Relaxed structures: F-43m ZnS(100) on P42/nmc ZrO2(100)

4 cells of ZnS(100) on 3 of ZrO2(100), with [010] along [001]; the film is strained by +0.4% and −3.1% in the plane and +1.7% along its normal. The learned potential PET-MAD placed the film on the substrate, for up to three pairs of terminations. DFT then relaxed up to 6 Å on each side of the interface, with the rest of the substrate held and the rest of the film rigid, and the same atoms of each slab alone.

The strained slab of F-43m ZnS(100) alone (28 S and 28 Zn atoms), relaxed in r2SCAN+rVV10:
56
Lattice="0 5.2012 0 -10.7875 0 0 0 0 30.24" pbc="T T F"
Zn -6.357 0.012 6.659
Zn -0.961 0.012 6.66
S -10.245 1.481 6.876
S -4.854 1.481 6.875
S -7.861 3.742 6.879
S -2.465 3.743 6.879
Zn -9.057 0.011 8.274
Zn -3.663 0.01 8.274
Zn -6.359 2.61 8.299
Zn -0.964 2.611 8.299
S -7.698 1.293 9.665
S -2.304 1.294 9.665
S -10.409 3.925 9.666
S -5.015 3.924 9.666
Zn -6.357 0.007 11.04
Zn -0.964 0.008 11.04
Zn -9.053 2.608 11.018
Zn -3.66 2.608 11.019
S -10.402 1.307 12.393
S -5.008 1.307 12.393
S -7.705 3.908 12.393
S -2.312 3.908 12.393
Zn -9.054 0.007 13.759
Zn -3.66 0.007 13.759
Zn -6.357 2.608 13.759
Zn -0.963 2.608 13.759
S -7.705 1.307 15.124
S -2.312 1.307 15.124
S -10.402 3.908 15.124
S -5.008 3.908 15.124
Zn -6.357 0.007 16.49
Zn -0.963 0.007 16.49
Zn -9.054 2.608 16.49
Zn -3.66 2.608 16.49
S -10.402 1.307 17.855
S -5.008 1.307 17.855
S -7.705 3.908 17.855
S -2.312 3.908 17.855
Zn -9.052 0.008 19.199
Zn -3.658 0.008 19.199
Zn -6.355 2.609 19.221
Zn -0.961 2.609 19.221
S -7.711 1.293 20.579
S -2.317 1.293 20.579
S -10.392 3.925 20.581
S -4.998 3.925 20.581
Zn -9.049 2.608 21.943
Zn -3.656 2.608 21.943
Zn -6.354 0.01 21.966
Zn -0.961 0.01 21.966
S -10.557 1.482 23.366
S -5.163 1.482 23.366
S -7.551 3.744 23.366
S -2.158 3.744 23.366
Zn -9.055 0.013 23.581
Zn -3.661 0.013 23.581

The interface (66 O, 28 S, 28 Zn and 33 Zr atoms), relaxed in r2SCAN+rVV10:
155
Lattice="0 5.2012 0 -10.7875 0 0 0 0 53.76" pbc="T T F"
O -8.991 0.977 6.793
O -5.395 0.977 6.793
O -1.799 0.977 6.793
O -8.99 3.428 6.848
O -5.395 3.428 6.848
O -1.799 3.428 6.848
Zr -7.192 2.107 7.132
Zr -3.596 2.107 7.132
Zr 0 2.107 7.132
Zr -8.989 4.759 8.398
Zr -5.393 4.759 8.398
Zr -1.797 4.759 8.398
O -10.786 0.749 8.652
O -7.19 0.749 8.652
O -3.594 0.749 8.652
O -7.193 3.389 8.685
O -3.597 3.389 8.685
O -0.001 3.389 8.685
O -8.992 4.185 10.462
O -5.396 4.185 10.462
O -1.8 4.185 10.462
O -8.989 1.598 10.616
O -5.393 1.598 10.616
O -1.797 1.598 10.616
Zr -10.785 2.546 10.619
Zr -7.189 2.546 10.619
Zr -3.593 2.546 10.619
Zr -8.99 0 12.304
Zr -5.394 0 12.304
Zr -1.798 0 12.304
O -7.192 1.041 12.304
O -3.596 1.041 12.304
O 0 1.041 12.304
O -7.192 3.642 12.304
O -3.596 3.642 12.304
O 0 3.642 12.304
O -8.99 1.559 14.101
O -5.394 1.559 14.101
O -1.798 1.559 14.101
Zr -7.192 2.601 14.101
Zr -3.596 2.601 14.101
Zr 0 2.601 14.101
O -8.99 4.16 14.101
O -5.394 4.16 14.101
O -1.798 4.16 14.101
Zr -8.99 0 15.899
Zr -5.394 0 15.899
Zr -1.798 0 15.899
O -7.192 1.041 15.899
O -3.596 1.041 15.899
O 0 1.041 15.899
O -7.192 3.642 15.899
O -3.596 3.642 15.899
O 0 3.642 15.899
O -8.99 1.559 17.697
O -5.394 1.559 17.697
O -1.798 1.559 17.697
Zr -7.192 2.601 17.697
Zr -3.596 2.601 17.697
Zr 0 2.601 17.697
O -8.99 4.16 17.697
O -5.394 4.16 17.697
O -1.798 4.16 17.697
Zr -8.99 0 19.495
Zr -5.394 0 19.495
Zr -1.798 0 19.495
O -7.192 1.041 19.495
O -3.596 1.041 19.495
O 0 1.041 19.495
O -7.192 3.642 19.495
O -3.596 3.642 19.495
O 0 3.642 19.495
O -8.998 1.587 21.209
O -5.387 1.596 21.196
O -1.799 1.6 21.195
Zr -7.191 2.537 21.187
Zr -3.593 2.562 21.204
Zr -0.006 2.558 21.201
O -9.01 4.179 21.322
O -5.366 4.187 21.326
O -1.807 4.191 21.346
O -7.188 0.837 23.078
O -3.599 3.446 23.14
O -7.182 3.479 23.061
O -0.012 3.45 23.119
O -3.59 0.816 23.157
O -0.018 0.819 23.158
Zr -8.994 4.844 23.341
Zr -5.394 4.832 23.362
Zr -1.802 4.819 23.401
Zr -7.194 2.195 24.609
Zr -3.61 2.171 24.707
Zr -0.007 2.181 24.695
O -8.955 3.516 24.873
O -5.447 3.519 24.927
O -8.96 1.042 24.966
O -5.422 1.042 24.969
O -1.808 1.037 25.024
O -1.783 3.504 24.963
S -9.83 2.628 27.505
S -3.912 2.724 27.577
Zn -8.947 1.351 29.023
Zn -5.465 3.32 28.988
Zn -3.336 1.282 29.098
Zn -0.245 3.391 29.137
S -7.146 2.352 30.235
S -9.874 4.988 30.411
S -4.485 4.974 30.372
S -1.756 2.339 30.475
Zn -5.835 1.095 31.721
Zn -8.428 3.692 31.686
Zn -0.383 1.075 31.83
Zn -3.108 3.711 31.76
S -9.795 2.418 33.108
S -4.466 2.382 33.101
S -7.142 4.988 33.101
S -1.759 4.979 33.139
Zn -8.489 1.089 34.477
Zn -3.095 1.089 34.477
Zn -5.792 3.69 34.477
Zn -0.399 3.69 34.477
S -7.141 2.39 35.843
S -1.747 2.39 35.843
S -9.838 4.99 35.843
S -4.444 4.99 35.843
Zn -5.792 1.089 37.208
Zn -0.399 1.089 37.208
Zn -8.489 3.69 37.208
Zn -3.095 3.69 37.208
S -9.838 2.39 38.574
S -4.444 2.39 38.574
S -7.141 4.99 38.574
S -1.747 4.99 38.574
Zn -8.489 1.089 39.94
Zn -3.095 1.089 39.94
Zn -5.792 3.69 39.94
Zn -0.399 3.69 39.94
S -7.141 2.391 41.315
S -1.747 2.391 41.315
S -9.837 4.99 41.289
S -4.443 4.99 41.289
Zn -5.772 1.075 42.666
Zn -0.378 1.075 42.666
Zn -8.508 3.705 42.667
Zn -3.114 3.705 42.667
S -7.139 4.993 44.029
S -1.745 4.993 44.029
S -9.835 2.389 44.054
S -4.442 2.389 44.054
Zn -8.175 1.399 45.337
Zn -2.781 1.399 45.337
Zn -6.099 3.38 45.33
Zn -0.705 3.38 45.33
S -7.14 2.399 46.953
S -1.746 2.399 46.953

The strained slab of F-43m ZnS(100) alone (28 S and 28 Zn atoms), relaxed in r2SCAN+rVV10:
56
Lattice="0 5.2012 0 -10.7875 0 0 0 0 33.6" pbc="T T F"
S -9.852 2.393 7.035
S -4.459 2.393 7.035
Zn -8.817 1.411 8.667
Zn -3.424 1.411 8.667
Zn -5.485 3.384 8.668
Zn -0.091 3.384 8.668
S -7.152 2.396 9.95
S -1.758 2.396 9.95
S -9.848 4.997 9.981
S -4.454 4.997 9.981
Zn -5.825 1.082 11.341
Zn -0.431 1.082 11.341
Zn -8.48 3.708 11.342
Zn -3.086 3.708 11.342
S -9.849 2.394 12.695
S -4.455 2.394 12.695
S -7.152 4.995 12.716
S -1.758 4.995 12.716
Zn -8.501 1.093 14.069
Zn -3.107 1.093 14.069
Zn -5.804 3.693 14.069
Zn -0.41 3.693 14.069
S -7.152 2.393 15.434
S -1.759 2.393 15.434
S -9.849 4.994 15.434
S -4.455 4.994 15.434
Zn -5.804 1.093 16.8
Zn -0.41 1.093 16.8
Zn -8.501 3.693 16.8
Zn -3.107 3.693 16.8
S -9.849 2.393 18.165
S -4.455 2.393 18.165
S -7.152 4.994 18.165
S -1.759 4.994 18.165
Zn -8.501 1.093 19.531
Zn -3.107 1.093 19.531
Zn -5.804 3.693 19.531
Zn -0.41 3.693 19.531
S -7.152 2.394 20.907
S -1.759 2.394 20.907
S -9.848 4.994 20.881
S -4.455 4.994 20.881
Zn -5.783 1.079 22.258
Zn -0.389 1.079 22.258
Zn -8.519 3.708 22.258
Zn -3.126 3.708 22.258
S -9.847 2.392 23.645
S -4.453 2.392 23.645
S -7.15 4.996 23.62
S -1.757 4.996 23.62
Zn -8.187 1.402 24.929
Zn -2.793 1.402 24.929
Zn -6.11 3.383 24.921
Zn -0.717 3.383 24.921
S -7.152 2.402 26.545
S -1.758 2.402 26.545
